Relaxed point defects in MgSc8S16H6 (C2)

Each is one defect in a periodic cell, named by the atoms that it adds and removes. Nearby atoms may have rearranged, and its site needn't be the most stable one. Unless it was free, the lattice is the bulk crystal's, which may come from another functional.

Mg in place of one S atom (H12Mg3S31Sc16, charge +2), loosely relaxed in r2SCAN:
62
Lattice="0 10.5568 0 10.8404 0 0.0271 -0.1217 0 -10.8671" pbc="T T T"
S 4.029 1.453 -9.678
Sc 9.321 4.114 -9.651
S 9.429 6.752 -9.663
S 0.982 4.281 -9.593
Sc 3.852 9.372 -9.513
S 9.216 1.549 -9.392
Sc 6.654 1.559 -9.424
Sc 1.235 6.787 -9.38
S 3.809 6.809 -9.437
S 1.274 9.383 -9.387
S 6.533 9.463 -9.363
S 6.684 4.096 -9.342
H 8.601 7.683 -9.153
H 3.525 2.355 -8.817
H 1.614 2.358 -7.464
H 7.748 6.711 -7.223
S 9.067 4.068 -6.957
S 6.669 1.465 -6.882
Sc 3.735 6.736 -6.895
S 1.279 6.854 -6.87
S 3.896 9.316 -6.935
Mg 6.503 9.507 -6.897
Sc 9.238 1.439 -6.812
Sc 1.304 9.348 -6.806
S 1.02 1.445 -6.673
Sc 6.406 3.991 -6.725
S 3.972 4.242 -6.62
S 6.62 6.896 -6.487
S 9.277 9.524 -6.485
H 9.8 4.803 -6.099
H 6.387 10.165 -4.67
H 0.689 4.954 -4.586
H 6.038 9.486 -4.567
S 4.354 6.739 -4.269
S 9.527 1.386 -4.163
S 6.61 3.948 -4.199
S 1.328 9.474 -4.244
Sc 4.055 4.031 -4.072
Sc 1.4 1.426 -4.041
S 3.867 1.553 -3.976
S 9.32 6.852 -3.969
Sc 9.775 9.321 -4.008
S 1.42 4.072 -3.877
Sc 6.917 6.295 -3.913
H 3.865 7.667 -3.428
H 9.18 2.328 -3.265
H 1.846 7.57 -1.993
H 7.597 2.178 -1.603
S 1.355 1.535 -1.466
Sc 3.92 1.52 -1.486
S 3.874 4.084 -1.462
Sc 9.38 6.743 -1.46
S 9.268 9.37 -1.469
S 6.779 6.832 -1.438
S 9.525 4.218 -1.277
S 6.609 1.351 -1.212
Sc 1.246 4.097 -1.215
S 1.158 6.738 -1.187
S 4.293 9.562 -1.166
Sc 6.748 9.328 -0.915
Mg 10.773 0.139 0.013
Mg 5.334 5.374 0.004

Mg in place of one S atom (H12Mg3S31Sc16, charge +4), relaxed in r2SCAN:
62
Lattice="0 10.5568 0 10.8404 0 0.0271 -0.1217 0 -10.8671" pbc="T T T"
Mg 5.307 5.358 -10.787
Sc 3.866 9.337 -9.674
S 4.084 1.403 -9.617
Sc 9.382 4.056 -9.589
S 9.508 6.674 -9.625
S 1.054 4.188 -9.526
Sc 6.724 1.509 -9.39
S 1.314 9.305 -9.429
S 6.522 9.432 -9.427
S 9.275 1.483 -9.329
Sc 1.311 6.697 -9.344
S 3.892 6.805 -9.344
S 6.73 4.03 -9.243
H 8.676 7.611 -9.133
H 3.359 2.318 -8.943
H 1.479 2.442 -7.493
H 7.649 6.529 -7.254
Mg 7.034 9.368 -7.071
S 3.839 9.295 -7
S 9.08 4.032 -6.875
Sc 1.169 9.281 -6.86
S 6.72 1.311 -6.802
Sc 9.325 1.44 -6.764
Sc 3.795 6.619 -6.81
S 1.341 6.805 -6.835
S 1.099 1.426 -6.684
Sc 6.44 3.857 -6.642
S 3.998 4.18 -6.512
S 6.624 6.927 -6.46
S 9.422 9.468 -6.46
H 4.225 10.291 -6.184
H 9.769 4.708 -5.935
H 4.882 1.236 -4.806
H 0.785 4.954 -4.561
S 1.416 9.499 -4.297
S 4.44 6.831 -4.207
S 9.523 1.297 -4.117
Sc 1.305 1.421 -4.073
S 6.616 3.943 -4.127
Sc 4.094 4.217 -3.966
S 3.912 1.608 -3.94
Sc 7.01 6.293 -3.882
S 9.419 6.777 -3.932
Sc 9.884 9.222 -3.928
S 1.457 4.05 -3.82
H 3.895 7.7 -3.328
H 9.232 2.255 -3.204
H 1.944 7.438 -1.972
S 1.5 1.488 -1.508
H 7.651 2.269 -1.482
S 3.943 4.059 -1.385
Sc 9.458 6.657 -1.406
S 6.862 6.79 -1.407
S 9.375 9.303 -1.432
Sc 4.062 1.508 -1.335
S 4.382 9.542 -1.265
S 6.709 1.346 -1.181
Sc 1.302 4.04 -1.153
S 9.585 4.133 -1.212
S 1.234 6.657 -1.14
Sc 6.864 9.293 -0.97
Mg 0.017 0.132 -0.02

Mg in place of one Sc atom (H12Mg3S32Sc15, charge -1), loosely relaxed in r2SCAN:
62
Lattice="0 10.5568 0 10.8404 0 0.0271 -0.1217 0 -10.8671" pbc="T T T"
Mg -0.107 0.056 -10.851
S 4.103 1.418 -9.674
S 9.535 6.704 -9.672
Sc 9.4 4.08 -9.632
S 1.095 4.208 -9.564
Sc 3.996 9.337 -9.643
S 6.528 9.498 -9.566
Sc 6.751 1.466 -9.355
S 9.32 1.51 -9.4
S 6.776 4.041 -9.4
Sc 1.333 6.733 -9.359
S 3.897 6.772 -9.426
S 1.373 9.323 -9.387
H 3.392 2.313 -8.966
H 8.816 7.572 -8.931
H 6.918 7.468 -7.675
H 1.839 2.346 -7.29
S 9.206 4.019 -6.965
S 3.824 9.262 -6.979
S 6.794 1.513 -6.865
S 1.378 6.804 -6.87
Sc 9.287 1.372 -6.82
Sc 3.88 6.575 -6.836
Sc 1.179 9.304 -6.757
Sc 6.537 4.032 -6.747
S 4.02 4.104 -6.668
S 6.512 6.676 -6.662
S 1.115 1.419 -6.634
S 9.524 9.476 -6.61
H 4.623 10.093 -6.288
H 9.936 4.886 -6.241
H 6.259 10.281 -4.478
H 0.565 4.895 -4.362
S 9.61 1.419 -4.194
S 6.61 4.247 -4.25
S 4.187 6.701 -4.234
S 1.248 9.477 -4.205
Sc 4.159 4.063 -4.103
Sc 9.577 9.267 -4.053
Sc 1.424 1.384 -3.992
S 3.91 1.546 -3.982
Mg 6.858 6.732 -4.021
S 9.396 6.806 -3.982
S 1.473 4.035 -3.846
H 3.21 7.514 -3.794
S 6.942 9.316 -3.842
H 8.937 2.391 -3.547
H 7.362 2.309 -1.876
H 2.033 7.521 -1.838
Sc 3.994 1.465 -1.488
Sc 9.378 6.734 -1.52
S 1.426 1.498 -1.411
S 3.954 4.045 -1.448
S 6.844 6.801 -1.423
S 9.39 9.319 -1.421
S 4.221 9.504 -1.256
S 6.637 1.421 -1.169
Sc 1.344 4.065 -1.187
S 9.645 4.209 -1.248
S 1.216 6.695 -1.164
Sc 6.763 9.324 -1.2
Mg 5.452 5.361 -0.019

Sc in place of one S atom (H12Mg2S31Sc17, charge +1, atomic moments summing to 1.3 μB), loosely relaxed in r2SCAN:
62
Lattice="0 10.5568 0 10.8404 0 0.0271 -0.1217 0 -10.8671" pbc="T T T"
S 9.498 6.76 -9.66
S 4.071 1.484 -9.612
Sc 9.372 4.092 -9.58
S 1.076 4.237 -9.546
Sc 3.891 9.442 -9.53
S 9.276 1.529 -9.41
Sc 1.308 6.744 -9.371
S 3.893 6.866 -9.384
S 1.327 9.367 -9.402
Sc 6.715 1.53 -9.317
S 6.744 4.1 -9.336
S 6.551 9.458 -9.288
H 8.932 7.714 -8.903
H 3.505 2.358 -8.752
H 7.426 6.503 -7.727
H 1.606 2.338 -7.504
S 9.158 4.05 -6.928
Sc 3.787 6.591 -6.851
S 1.33 6.839 -6.865
Sc 9.301 1.437 -6.825
Sc 1.033 9.333 -6.834
S 4.107 9.342 -6.812
S 1.086 1.421 -6.666
S 6.711 1.443 -6.743
Sc 6.517 3.973 -6.712
S 6.551 6.792 -6.741
S 9.362 9.401 -6.745
Sc 6.822 9.486 -6.73
S 4.013 4.154 -6.6
H 9.956 4.843 -6.187
H 3.741 10.262 -5.888
H 7.315 8.867 -4.578
H 0.679 4.961 -4.478
S 4.363 6.758 -4.286
S 1.098 9.533 -4.315
S 9.509 1.388 -4.198
S 6.661 4.181 -4.176
Sc 7.002 6.626 -4.081
Sc 9.447 9.282 -4.128
Sc 1.352 1.459 -4.001
Sc 4.142 4.051 -4.048
S 9.459 6.778 -3.98
S 3.857 1.549 -3.949
S 1.479 4.091 -3.839
H 8.636 2.282 -3.7
H 3.753 7.772 -3.647
H 2.002 7.525 -1.91
H 7.61 2.243 -1.548
Sc 9.399 6.77 -1.478
S 6.82 6.896 -1.511
S 9.291 9.382 -1.513
S 1.402 1.54 -1.429
Sc 3.968 1.547 -1.443
S 3.932 4.105 -1.431
Sc 1.288 4.106 -1.17
S 9.593 4.266 -1.207
S 1.2 6.741 -1.166
S 6.639 1.403 -1.129
S 4.322 9.588 -1.127
Sc 6.805 9.379 -0.876
Mg 10.8 0.116 -0.007
Mg 5.441 5.421 -0.003

Sc in place of one S atom (H12Mg2S31Sc17, charge +3), loosely relaxed in r2SCAN:
62
Lattice="0 10.5568 0 10.8404 0 0.0271 -0.1217 0 -10.8671" pbc="T T T"
Mg 5.299 5.414 -10.834
S 9.509 6.774 -9.689
S 4.087 1.494 -9.629
Sc 9.416 4.138 -9.615
S 1.091 4.242 -9.545
Sc 3.865 9.457 -9.548
Sc 6.716 1.578 -9.39
S 9.272 1.562 -9.393
Sc 1.319 6.748 -9.392
S 1.318 9.375 -9.396
S 6.75 4.093 -9.287
S 3.904 6.893 -9.35
S 6.554 9.478 -9.261
H 8.905 7.727 -8.954
H 3.541 2.372 -8.77
H 7.44 6.557 -7.714
H 1.478 2.302 -7.604
S 9.115 4.073 -6.93
S 1.296 6.827 -6.87
S 6.76 1.408 -6.788
Sc 9.367 1.473 -6.831
Sc 3.743 6.573 -6.827
Sc 1.075 9.29 -6.843
S 4.053 9.354 -6.797
S 1.128 1.392 -6.67
Sc 6.461 3.995 -6.657
S 6.535 6.779 -6.726
Sc 6.795 9.452 -6.716
S 9.327 9.455 -6.747
S 3.998 4.14 -6.587
H 9.821 4.728 -5.989
H 3.85 10.309 -5.844
H 7.263 8.882 -4.618
H 0.721 4.998 -4.496
S 4.356 6.76 -4.281
S 1.075 9.564 -4.34
S 9.503 1.41 -4.212
S 6.659 4.18 -4.178
Sc 9.449 9.287 -4.117
Sc 1.36 1.483 -3.984
S 3.867 1.548 -3.957
Sc 4.119 4.053 -4.015
Sc 6.986 6.623 -4.036
S 9.438 6.796 -4.009
H 8.609 2.319 -3.767
S 1.479 4.1 -3.841
H 3.724 7.773 -3.655
H 2.012 7.531 -1.936
Sc 3.969 1.539 -1.457
H 7.702 2.144 -1.496
Sc 9.437 6.754 -1.497
S 6.838 6.856 -1.484
S 9.292 9.376 -1.518
S 1.414 1.535 -1.432
S 3.954 4.09 -1.419
S 6.671 1.335 -1.152
Sc 1.312 4.105 -1.176
S 9.609 4.256 -1.217
S 1.224 6.739 -1.18
S 4.353 9.576 -1.117
Sc 6.829 9.308 -0.872
Mg 10.799 0.125 -0.014

Sc in place of one S atom (H12Mg2S31Sc17, charge +5), loosely relaxed in r2SCAN:
62
Lattice="0 10.5568 0 10.8404 0 0.0271 -0.1217 0 -10.8671" pbc="T T T"
S 4.078 1.462 -9.818
S 9.495 6.63 -9.844
Sc 3.966 9.409 -9.763
S 6.483 9.545 -9.714
S 1.03 4.244 -9.559
Sc 6.705 1.48 -9.493
S 9.299 1.655 -9.475
S 3.855 6.841 -9.467
Sc 1.336 6.879 -9.515
S 6.785 4.11 -9.409
H 8.537 7.447 -9.356
S 1.313 9.364 -9.422
H 3.263 2.377 -9.272
Sc 9.271 4.144 -9.242
H 2.121 1.267 -7.602
H 7.047 7.514 -7.597
S 3.701 9.397 -7.061
Sc 9.131 1.173 -6.951
S 6.694 1.489 -6.972
Sc 6.407 3.938 -6.857
Sc 1.393 4.218 -6.939
S 1.345 6.711 -6.945
Sc 3.946 6.826 -6.898
S 1.096 1.569 -6.761
Sc 1.066 9.292 -6.786
S 9.427 9.324 -6.779
S 9.531 4.04 -6.74
S 3.878 4.222 -6.742
S 6.558 6.6 -6.729
H 4.36 10.121 -6.144
H 9.26 5.109 -5.938
H 6.184 10.091 -4.831
S 9.609 1.375 -4.402
S 6.596 4.179 -4.369
S 4.191 6.746 -4.276
S 1.17 9.43 -4.301
Sc 9.49 9.291 -4.237
S 3.829 1.621 -4.119
S 1.399 4.081 -4.074
Sc 4.134 4.095 -4.081
Sc 6.839 6.67 -4.087
Sc 1.378 1.306 -4.019
H 0.466 5.077 -4.036
S 9.374 6.74 -4.011
S 6.875 9.295 -3.997
H 8.772 2.313 -3.918
H 3.631 7.73 -3.548
H 7.199 2.24 -2.224
H 1.816 7.147 -2.224
Sc 4.014 1.352 -1.624
Sc 9.358 7.078 -1.565
S 9.316 9.484 -1.589
S 1.385 1.564 -1.473
S 4.085 4.044 -1.493
S 6.88 6.81 -1.518
S 4.121 9.438 -1.394
S 6.611 1.449 -1.302
S 1.081 6.496 -1.287
Sc 6.647 9.398 -1.344
Sc 1.708 3.993 -1.223
Mg 10.803 0.108 -0.006
Mg 5.473 5.487 -0.01

Sc in place of one S atom (H12Mg2S31Sc17, charge -1, atomic moments summing to 1.3 μB), loosely relaxed in r2SCAN:
62
Lattice="0 10.5568 0 10.8404 0 0.0271 -0.1217 0 -10.8671" pbc="T T T"
Mg 5.274 5.436 -10.852
S 9.547 6.666 -9.75
S 4.038 1.483 -9.658
Sc 9.414 4.189 -9.655
S 1.125 4.159 -9.57
Sc 3.819 9.42 -9.613
S 9.265 1.527 -9.42
S 6.737 4.091 -9.376
Sc 1.206 6.696 -9.368
S 3.854 6.867 -9.385
S 1.29 9.343 -9.371
S 6.401 9.557 -9.413
Sc 6.712 1.566 -9.337
H 3.235 2.39 -9.072
H 7.81 8.021 -8.368
H 8.475 8.189 -7.968
H 1.993 2.376 -7.09
S 9.181 4.066 -6.967
Sc 7.006 9.228 -6.852
S 4.073 9.355 -6.857
S 6.799 1.4 -6.817
Sc 9.355 1.48 -6.849
Sc 3.87 6.598 -6.802
S 1.36 6.807 -6.85
Sc 6.517 4.095 -6.722
S 6.463 6.673 -6.663
Sc 1.237 9.291 -6.744
S 1.164 1.413 -6.621
S 4.001 4.125 -6.624
S 9.567 9.518 -6.601
H 9.969 4.893 -6.248
H 3.945 10.314 -5.905
H 7.36 8.816 -4.619
H 0.567 4.88 -4.379
S 9.527 1.333 -4.2
S 6.624 4.169 -4.185
S 4.221 6.734 -4.19
Sc 6.908 6.655 -4.16
S 1.197 9.422 -4.197
Sc 4.121 4.049 -4.068
Sc 9.523 9.179 -4.08
Sc 1.348 1.344 -3.975
S 3.856 1.533 -3.977
S 9.407 6.706 -3.954
S 1.447 4.006 -3.851
H 8.837 2.26 -3.517
H 3.455 7.594 -3.499
H 1.985 7.287 -2.09
H 7.555 2.268 -1.6
Sc 3.966 1.5 -1.47
S 6.781 6.858 -1.512
S 9.269 9.327 -1.497
S 1.399 1.464 -1.402
S 3.923 4.07 -1.439
Sc 9.373 6.652 -1.394
S 9.578 4.114 -1.295
S 6.626 1.39 -1.175
Sc 1.28 4.038 -1.191
S 1.187 6.679 -1.196
S 4.27 9.545 -1.228
Sc 6.759 9.337 -0.956
Mg 10.759 0.054 0.022

Sc in place of one S atom (H12Mg2S31Sc17, charge +2, atomic moments summing to 0.6 μB), loosely relaxed in r2SCAN:
62
Lattice="0 10.5568 0 10.8404 0 0.0271 -0.1217 0 -10.8671" pbc="T T T"
Mg 5.299 5.419 -10.846
S 9.5 6.761 -9.665
S 4.087 1.498 -9.633
Sc 9.394 4.111 -9.584
Sc 3.871 9.463 -9.553
S 1.085 4.241 -9.542
S 9.271 1.541 -9.416
Sc 1.313 6.749 -9.372
S 3.899 6.892 -9.362
S 1.318 9.374 -9.398
Sc 6.721 1.566 -9.346
S 6.738 4.104 -9.306
S 6.552 9.471 -9.287
H 8.902 7.709 -8.923
H 3.492 2.37 -8.797
H 7.454 6.491 -7.693
H 1.565 2.332 -7.549
S 9.138 4.046 -6.918
S 1.316 6.839 -6.863
S 6.702 1.41 -6.761
Sc 9.307 1.443 -6.845
Sc 3.768 6.585 -6.834
Sc 1.065 9.323 -6.831
S 4.056 9.357 -6.817
S 1.09 1.417 -6.675
Sc 6.499 3.967 -6.68
S 6.551 6.789 -6.726
S 9.352 9.413 -6.734
Sc 6.818 9.46 -6.729
S 4.009 4.153 -6.593
H 9.887 4.801 -6.091
H 3.848 10.322 -5.887
H 7.296 8.861 -4.58
H 0.706 4.99 -4.49
S 4.36 6.766 -4.281
S 1.096 9.547 -4.318
S 9.5 1.393 -4.214
S 6.662 4.186 -4.176
Sc 6.996 6.63 -4.053
Sc 9.463 9.276 -4.123
Sc 1.35 1.473 -4.008
S 3.863 1.553 -3.965
Sc 4.127 4.058 -4.038
S 9.45 6.779 -3.985
S 1.476 4.099 -3.839
H 8.639 2.303 -3.717
H 3.731 7.769 -3.641
H 2.001 7.531 -1.914
Sc 3.967 1.54 -1.463
H 7.667 2.173 -1.548
Sc 9.416 6.758 -1.477
S 6.825 6.877 -1.491
S 9.288 9.375 -1.514
S 1.409 1.536 -1.44
S 3.943 4.093 -1.429
Sc 1.298 4.103 -1.17
S 9.598 4.258 -1.201
S 1.21 6.738 -1.165
S 6.661 1.373 -1.129
S 4.332 9.575 -1.135
Sc 6.813 9.345 -0.887
Mg 10.8 0.12 -0.017

Sc in place of one S atom (H12Mg2S31Sc17, charge +4, atomic moments summing to 0.6 μB), loosely relaxed in r2SCAN:
62
Lattice="0 10.5568 0 10.8404 0 0.0271 -0.1217 0 -10.8671" pbc="T T T"
S 4.08 1.472 -9.799
S 9.499 6.655 -9.837
Sc 3.97 9.414 -9.756
S 6.484 9.559 -9.715
S 1.104 4.241 -9.587
Sc 6.708 1.503 -9.492
S 9.291 1.631 -9.485
Sc 1.345 6.861 -9.53
S 3.869 6.85 -9.489
S 6.802 4.115 -9.433
S 1.319 9.363 -9.431
Sc 9.317 4.146 -9.298
H 8.565 7.47 -9.289
H 3.277 2.401 -9.234
H 2.116 1.263 -7.603
H 7.132 7.524 -7.547
S 3.7 9.384 -7.062
Sc 9.13 1.198 -6.958
S 6.694 1.492 -6.977
Sc 1.35 4.208 -6.961
S 1.355 6.738 -6.967
Sc 6.433 3.959 -6.873
Sc 3.95 6.806 -6.914
S 1.099 1.531 -6.753
S 9.533 4.03 -6.775
S 3.915 4.228 -6.759
Sc 1.054 9.283 -6.797
S 9.407 9.338 -6.771
S 6.558 6.624 -6.721
H 4.378 10.141 -6.178
H 9.173 5.051 -5.943
H 6.188 10.089 -4.839
S 9.603 1.368 -4.393
S 6.613 4.164 -4.355
S 4.184 6.724 -4.293
S 1.165 9.419 -4.297
Sc 9.485 9.282 -4.227
S 3.836 1.594 -4.099
S 1.401 4.059 -4.055
Sc 4.138 4.076 -4.11
Sc 6.832 6.651 -4.075
Sc 1.382 1.294 -4.01
H 0.459 5.044 -4.04
S 9.354 6.746 -3.992
S 6.867 9.289 -3.993
H 8.773 2.311 -3.889
H 3.628 7.694 -3.53
H 7.169 2.258 -2.232
H 1.804 7.197 -2.228
Sc 4 1.376 -1.6
S 9.313 9.476 -1.574
S 1.374 1.561 -1.468
S 4.061 4.053 -1.503
S 6.857 6.815 -1.507
Sc 9.343 7.063 -1.547
S 4.119 9.456 -1.385
S 6.606 1.459 -1.307
S 1.076 6.538 -1.304
Sc 6.644 9.407 -1.337
Sc 1.662 4.016 -1.228
Mg 10.804 0.105 -0.005
Mg 5.463 5.46 -0.013

Sc in place of one S atom (H12Mg2S31Sc17, charge -2, atomic moments summing to 0.7 μB), loosely relaxed in r2SCAN:
62
Lattice="0 10.5568 0 10.8404 0 0.0271 -0.1217 0 -10.8671" pbc="T T T"
S 4.035 1.488 -9.66
S 9.55 6.662 -9.739
S 1.131 4.16 -9.572
Sc 9.415 4.177 -9.643
Sc 3.833 9.426 -9.593
S 9.27 1.517 -9.419
S 6.748 4.099 -9.387
Sc 1.211 6.699 -9.355
S 3.857 6.864 -9.394
S 1.298 9.344 -9.369
S 6.417 9.562 -9.421
Sc 6.708 1.563 -9.331
H 3.235 2.382 -9.048
H 7.777 8.01 -8.356
H 8.446 8.174 -7.958
H 2.023 2.393 -7.053
S 9.183 4.052 -6.955
S 6.804 1.406 -6.826
Sc 9.37 1.458 -6.834
Sc 3.88 6.612 -6.805
S 1.366 6.815 -6.849
Sc 7.006 9.238 -6.847
S 4.103 9.364 -6.847
Sc 6.519 4.097 -6.728
S 6.465 6.668 -6.66
Sc 1.232 9.322 -6.729
S 1.164 1.429 -6.629
S 4.003 4.123 -6.635
S 9.564 9.489 -6.609
H 10.007 4.892 -6.294
H 3.931 10.325 -5.9
H 7.362 8.82 -4.621
H 0.562 4.882 -4.381
S 9.53 1.326 -4.191
S 6.611 4.164 -4.185
S 4.222 6.734 -4.19
Sc 6.915 6.66 -4.174
S 1.203 9.413 -4.187
Sc 4.115 4.046 -4.081
Sc 9.513 9.175 -4.094
Sc 1.33 1.343 -3.987
S 3.848 1.522 -3.99
S 1.445 4.008 -3.854
S 9.413 6.697 -3.941
H 8.797 2.242 -3.533
H 3.448 7.602 -3.519
H 1.969 7.287 -2.099
H 7.54 2.29 -1.599
Sc 3.961 1.502 -1.483
S 6.784 6.856 -1.51
S 9.279 9.323 -1.494
S 1.39 1.464 -1.402
S 3.92 4.073 -1.442
Sc 9.369 6.652 -1.383
S 9.577 4.109 -1.288
S 6.615 1.399 -1.189
Sc 1.279 4.034 -1.194
S 1.185 6.677 -1.193
S 4.275 9.55 -1.223
Sc 6.763 9.344 -0.961
Mg 10.763 0.051 0.026
Mg 5.399 5.436 0.012

Sc in place of one Mg atom (H12MgS32Sc17, charge +1), loosely relaxed in r2SCAN:
62
Lattice="0 10.5568 0 10.8404 0 0.0271 -0.1217 0 -10.8671" pbc="T T T"
S 4.081 1.411 -9.684
S 9.52 6.701 -9.678
Sc 9.383 4.094 -9.642
S 1.081 4.198 -9.584
Sc 4.022 9.333 -9.64
S 6.527 9.49 -9.574
S 9.303 1.495 -9.404
S 6.773 4.036 -9.393
Sc 1.325 6.697 -9.356
S 3.881 6.783 -9.417
S 1.352 9.321 -9.404
Sc 6.697 1.464 -9.347
H 3.378 2.31 -8.974
H 8.742 7.552 -8.993
H 1.798 2.342 -7.337
H 7.192 7.613 -7.349
S 9.221 4.013 -6.981
S 3.798 9.296 -6.987
S 6.789 1.526 -6.86
S 1.365 6.806 -6.872
Sc 9.272 1.376 -6.785
Sc 6.567 4.036 -6.763
Sc 3.864 6.642 -6.835
S 1.098 1.413 -6.661
Sc 1.16 9.301 -6.739
S 4.066 4.181 -6.629
S 6.521 6.694 -6.636
S 9.495 9.466 -6.625
H 10.04 4.859 -6.332
H 4.559 10.184 -6.32
H 0.671 4.857 -4.504
H 6.146 10.182 -4.497
S 9.624 1.41 -4.181
S 6.656 4.176 -4.213
S 4.201 6.692 -4.208
S 1.229 9.462 -4.212
Sc 1.449 1.373 -4.055
Sc 4.158 4.033 -4.083
Sc 9.565 9.295 -4.104
S 3.935 1.523 -3.988
Sc 6.854 6.637 -4.007
S 9.356 6.802 -3.974
S 1.499 4.013 -3.862
S 6.923 9.292 -3.85
H 8.946 2.358 -3.511
H 3.552 7.626 -3.495
H 7.366 2.291 -1.883
H 1.957 7.53 -1.92
Sc 4.031 1.463 -1.499
S 3.945 4.035 -1.451
Sc 9.396 6.682 -1.488
S 1.425 1.498 -1.439
S 6.84 6.778 -1.426
S 9.37 9.312 -1.434
S 9.633 4.183 -1.266
S 4.199 9.49 -1.266
S 6.647 1.411 -1.162
Sc 1.335 4.095 -1.207
S 1.202 6.703 -1.17
Sc 6.707 9.331 -1.202
Sc 0.005 0.067 -0.007
Mg 5.42 5.341 0.011

H in place of one Mg atom (H13MgS32Sc16, charge -1), loosely relaxed in r2SCAN:
62
Lattice="0 10.5568 0 10.8404 0 0.0271 -0.1217 0 -10.8671" pbc="T T T"
Mg 5.295 5.353 -10.828
S 4.091 1.438 -9.674
S 9.5 6.653 -9.664
Sc 9.388 3.987 -9.636
S 1.078 4.25 -9.619
Sc 3.869 9.365 -9.629
S 6.457 9.495 -9.502
S 9.268 1.507 -9.355
S 6.763 4.065 -9.365
Sc 1.318 6.799 -9.357
S 3.886 6.788 -9.395
S 1.351 9.304 -9.379
Sc 6.769 1.473 -9.295
H 8.634 7.546 -9.153
H 3.245 2.328 -9.128
H 1.742 2.307 -7.468
H 7.162 7.683 -7.341
S 9.242 4.057 -6.97
S 3.809 9.316 -6.966
Sc 9.29 1.412 -6.858
S 6.787 1.566 -6.79
Sc 3.855 6.67 -6.822
S 1.36 6.793 -6.848
Sc 1.161 9.319 -6.841
S 1.116 1.431 -6.66
Sc 6.591 4.064 -6.747
S 4.092 4.22 -6.592
S 6.526 6.744 -6.612
S 9.493 9.491 -6.586
H 9.999 4.944 -6.301
H 4.589 10.138 -6.24
H 0.974 4.917 -4.745
H 6.187 10.273 -4.338
S 9.695 1.439 -4.189
S 6.696 4.245 -4.199
S 4.21 6.727 -4.183
S 1.298 9.46 -4.25
Sc 9.666 9.359 -4.098
Sc 1.529 1.382 -4.011
S 4.043 1.529 -3.995
Sc 4.202 4.031 -4.045
Sc 6.863 6.702 -3.976
S 1.548 4.038 -3.902
S 9.358 6.857 -3.935
S 6.991 9.347 -3.767
H 3.583 7.657 -3.442
H 9.168 2.326 -3.324
H 1.756 7.561 -2.024
H 7.522 2.178 -1.782
S 1.466 1.535 -1.515
Sc 3.956 1.471 -1.484
Sc 9.41 6.601 -1.452
S 3.968 4.059 -1.438
S 6.842 6.784 -1.393
S 9.357 9.265 -1.41
S 9.603 4.121 -1.29
S 4.195 9.483 -1.265
Sc 1.332 4.018 -1.237
S 1.201 6.674 -1.186
S 6.641 1.413 -1.105
Sc 6.673 9.351 -1.094
H 10.169 9.819 -0.503

H in place of one Sc atom (H13Mg2S32Sc15, charge -2), loosely relaxed in r2SCAN:
62
Lattice="0 10.5568 0 10.8404 0 0.0271 -0.1217 0 -10.8671" pbc="T T T"
S 4.135 1.465 -9.677
S 9.591 6.734 -9.665
Sc 9.442 4.118 -9.588
Sc 4.069 9.384 -9.648
S 6.576 9.512 -9.623
S 1.135 4.225 -9.53
Sc 6.774 1.446 -9.376
S 9.351 1.537 -9.386
S 6.802 4.067 -9.417
S 3.953 6.819 -9.393
S 1.413 9.362 -9.403
Sc 1.393 6.767 -9.348
H 3.534 2.298 -8.797
H 8.94 7.573 -8.831
H 6.737 7.105 -7.939
H 1.549 2.43 -7.48
S 3.842 9.337 -6.983
S 6.778 1.582 -6.876
S 9.2 4.035 -6.918
S 1.419 6.863 -6.881
Sc 9.268 1.343 -6.796
Sc 6.538 4.119 -6.835
Sc 3.963 6.663 -6.76
Sc 1.164 9.354 -6.781
S 4.041 4.161 -6.659
S 6.57 6.728 -6.656
S 9.498 9.449 -6.676
S 1.086 1.473 -6.644
H 9.88 4.918 -6.154
H 4.676 10.078 -6.232
S 1.168 9.6 -4.259
S 9.56 1.394 -4.175
S 6.643 4.077 -4.191
H 2.607 6.9 -4.188
H 6.728 0.138 -4.14
Sc 4.056 4.231 -4.102
H 0.469 5.096 -4.109
S 3.96 6.84 -4.149
Sc 9.467 9.159 -4.104
Sc 1.367 1.472 -3.985
S 3.861 1.702 -3.998
S 9.631 6.738 -3.972
H 7.052 5.332 -3.871
S 6.849 9.367 -3.946
S 1.4 4.121 -3.833
H 8.76 2.387 -3.712
H 2.132 7.393 -1.889
H 7.436 2.398 -1.737
Sc 9.36 6.737 -1.562
Sc 4.008 1.539 -1.512
S 9.396 9.323 -1.458
S 1.435 1.531 -1.406
S 3.969 4.119 -1.447
S 6.863 6.805 -1.433
Sc 6.779 9.274 -1.326
S 4.228 9.596 -1.256
S 6.659 1.439 -1.182
Sc 1.356 4.095 -1.158
S 9.661 4.213 -1.198
S 1.244 6.713 -1.144
Mg 0.015 0.057 -0.004
Mg 5.489 5.438 -0.017
